Relaxed point defects in Ba3TaAs3O (Pnma)

Each is one defect in a periodic cell, named by the atoms that it adds and removes. Nearby atoms may have rearranged, and its site needn't be the most stable one. Unless it was free, the lattice is the bulk crystal's, which may come from another functional.

Cr in place of one Ta atom (As24Ba24CrO8Ta7, charge +1), loosely relaxed in r2SCAN+rVV10:
64
Lattice="6.7468 -11.1126 0 -6.7468 -11.1126 0 0 0 -13.4978" pbc="T T T"
Ta -4.483 -13.881 -12.886
Ta 2.265 -13.901 -12.886
O -2.623 -13.884 -12.776
O 4.125 -13.896 -12.776
As 1.592 -16.074 -11.906
As -5.157 -11.708 -11.906
As 1.584 -11.737 -11.912
As 1.587 -4.935 -11.914
Ba 1.54 -8.337 -11.765
Ba 1.543 -19.449 -11.724
Ba -1.737 -16.159 -11.735
Ba -1.726 -11.627 -11.708
Ba 5.013 -11.622 -11.733
As -1.828 -8.337 -11.674
As 4.943 -8.334 -11.698
Ba -1.725 -5.041 -11.709
Ba 1.624 -16.156 -8.536
Ba -5.123 -11.628 -8.537
Ba 1.639 -11.621 -8.532
As 1.527 -8.337 -8.544
Ba 4.878 -8.333 -8.475
Ba 1.639 -5.051 -8.532
As 1.489 -19.448 -8.423
Ba -1.846 -8.333 -8.446
As -1.789 -16.049 -8.342
As -1.81 -11.719 -8.304
As 4.959 -11.73 -8.34
As -1.813 -4.949 -8.309
O 0.758 -13.892 -7.472
O 0.758 -2.779 -7.473
Ta -1.105 -13.892 -7.359
Ta -1.105 -2.779 -7.361
Cr 1.014 -19.445 -6.199
O -0.709 -19.447 -6.071
Ta 1.12 -8.335 -6.123
O -0.742 -8.334 -6.004
As 1.764 -17.521 -5.274
As -4.978 -10.255 -5.273
As 1.793 -10.513 -5.16
As 1.795 -6.161 -5.154
Ba -1.629 -17.218 -4.994
Ba -4.877 -13.905 -5.031
Ba 1.871 -13.883 -5.031
Ba -1.613 -10.605 -4.961
Ba 5.119 -10.562 -4.993
Ba -1.616 -6.063 -4.964
As -1.515 -13.913 -4.936
As -1.513 -2.756 -4.937
Ba 1.713 -17.192 -1.754
As -4.907 -13.868 -1.816
As 1.84 -13.912 -1.814
Ba -5.031 -10.591 -1.753
Ba 1.736 -10.606 -1.767
Ba 1.735 -6.063 -1.766
Ba -1.519 -13.894 -1.723
Ba -1.518 -2.771 -1.724
As -1.591 -17.282 -1.618
As -1.607 -10.495 -1.592
As 5.165 -10.494 -1.616
As -1.609 -6.172 -1.593
O -4.143 -8.334 -0.689
O 2.632 -8.335 -0.717
Ta -2.277 -8.334 -0.6
Ta 4.495 -8.333 -0.625

Cr in place of one Ta atom (As24Ba24CrO8Ta7, charge -1, atomic moments summing to 1.9 μB), loosely relaxed in r2SCAN+rVV10:
64
Lattice="6.7468 -11.1126 0 -6.7468 -11.1126 0 0 0 -13.4978" pbc="T T T"
Ta -4.471 -13.892 -12.883
Ta 2.276 -13.891 -12.88
O -2.607 -13.892 -12.784
O 4.14 -13.889 -12.782
As 1.599 -16.05 -11.901
As -5.15 -11.735 -11.903
As 1.594 -11.725 -11.91
As 1.594 -4.946 -11.912
Ba 1.536 -8.336 -11.751
Ba 1.545 -19.449 -11.68
Ba -1.718 -16.163 -11.729
Ba -1.722 -11.627 -11.721
Ba 5.031 -11.617 -11.728
As -1.817 -8.337 -11.686
As 4.918 -8.333 -11.704
Ba -1.723 -5.042 -11.72
As 1.515 -19.448 -8.488
Ba 1.644 -16.205 -8.471
Ba -5.101 -11.577 -8.472
Ba 1.657 -11.624 -8.514
As 1.543 -8.336 -8.537
Ba 1.654 -5.048 -8.513
As -1.792 -16.039 -8.367
As -1.766 -11.723 -8.361
As 4.964 -11.739 -8.367
Ba -1.892 -8.331 -8.448
Ba 4.952 -8.332 -8.445
As -1.772 -4.942 -8.36
O 0.763 -13.889 -7.473
O 0.763 -2.78 -7.474
Ta -1.1 -13.887 -7.381
Ta -1.099 -2.781 -7.381
Cr 1.032 -19.448 -6.13
Ta 1.102 -8.334 -6.118
O -0.74 -19.447 -6.032
O -0.762 -8.333 -6.015
As 1.769 -17.353 -5.194
As 1.788 -10.508 -5.159
As -4.978 -10.432 -5.194
As 1.789 -6.164 -5.154
Ba -1.592 -17.218 -5.005
Ba 1.844 -13.958 -5.023
As -1.549 -13.887 -4.963
Ba -4.903 -13.828 -5.024
Ba -1.675 -10.595 -4.983
Ba 5.156 -10.564 -5.003
Ba -1.676 -6.072 -4.984
As -1.549 -2.78 -4.963
Ba 1.712 -17.206 -1.799
As -4.919 -13.879 -1.804
Ba -1.53 -13.891 -1.751
As 1.828 -13.901 -1.799
Ba -5.035 -10.576 -1.8
Ba 1.726 -10.606 -1.793
Ba 1.726 -6.063 -1.792
Ba -1.531 -2.774 -1.75
As -1.607 -17.279 -1.597
As -1.593 -10.494 -1.588
As 5.144 -10.501 -1.594
As -1.597 -6.173 -1.586
O -4.141 -8.335 -0.698
O 2.604 -8.335 -0.724
Ta -2.279 -8.335 -0.605
Ta 4.468 -8.334 -0.621

Cr in place of one Ta atom (As24Ba24CrO8Ta7, atomic moments summing to 2.2 μB), loosely relaxed in r2SCAN+rVV10:
64
Lattice="6.7468 -11.1126 0 -6.7468 -11.1126 0 0 0 -13.4978" pbc="T T T"
Ta -4.474 -13.886 -12.889
Ta 2.272 -13.897 -12.888
O -2.612 -13.888 -12.783
O 4.134 -13.893 -12.783
As 1.594 -16.062 -11.912
As -5.155 -11.723 -11.912
As 1.592 -11.734 -11.911
As 1.594 -4.937 -11.913
Ba 1.528 -8.336 -11.763
Ba 1.539 -19.449 -11.704
Ba -1.726 -16.159 -11.731
Ba -1.721 -11.628 -11.718
Ba 5.021 -11.621 -11.732
As -1.829 -8.338 -11.679
As 4.92 -8.333 -11.697
Ba -1.721 -5.042 -11.719
Ba 1.634 -16.163 -8.537
Ba -5.11 -11.619 -8.535
Ba 1.65 -11.619 -8.519
As 1.539 -8.336 -8.543
Ba 1.648 -5.053 -8.518
As 1.534 -19.447 -8.43
As -1.784 -16.043 -8.36
As 4.972 -11.735 -8.359
Ba -1.867 -8.332 -8.441
Ba 4.91 -8.332 -8.442
As -1.792 -11.724 -8.342
As -1.798 -4.941 -8.347
O 0.76 -13.891 -7.478
O 0.761 -2.779 -7.478
Ta -1.103 -13.887 -7.375
Ta -1.102 -2.782 -7.376
Cr 0.985 -19.45 -6.126
Ta 1.117 -8.334 -6.121
O -0.775 -19.448 -6.024
O -0.746 -8.333 -6.01
As 1.781 -17.392 -5.215
As 1.788 -10.51 -5.161
As -4.967 -10.395 -5.214
As 1.79 -6.161 -5.154
Ba -1.63 -17.213 -4.989
Ba -4.893 -13.861 -5.031
As -1.54 -13.892 -4.958
Ba 1.854 -13.925 -5.031
Ba -1.635 -10.597 -4.969
Ba 5.118 -10.569 -4.988
Ba -1.635 -6.069 -4.97
As -1.539 -2.775 -4.958
Ba 1.723 -17.189 -1.778
As -4.909 -13.88 -1.811
As 1.838 -13.899 -1.811
Ba -5.024 -10.593 -1.778
Ba 1.728 -10.599 -1.79
Ba 1.728 -6.069 -1.788
Ba -1.518 -13.891 -1.74
Ba -1.519 -2.774 -1.74
As -1.589 -17.279 -1.594
As -1.596 -10.496 -1.583
As 5.16 -10.497 -1.597
As -1.599 -6.171 -1.583
O -4.14 -8.335 -0.699
O 2.619 -8.334 -0.724
Ta -2.277 -8.335 -0.601
Ta 4.483 -8.333 -0.618
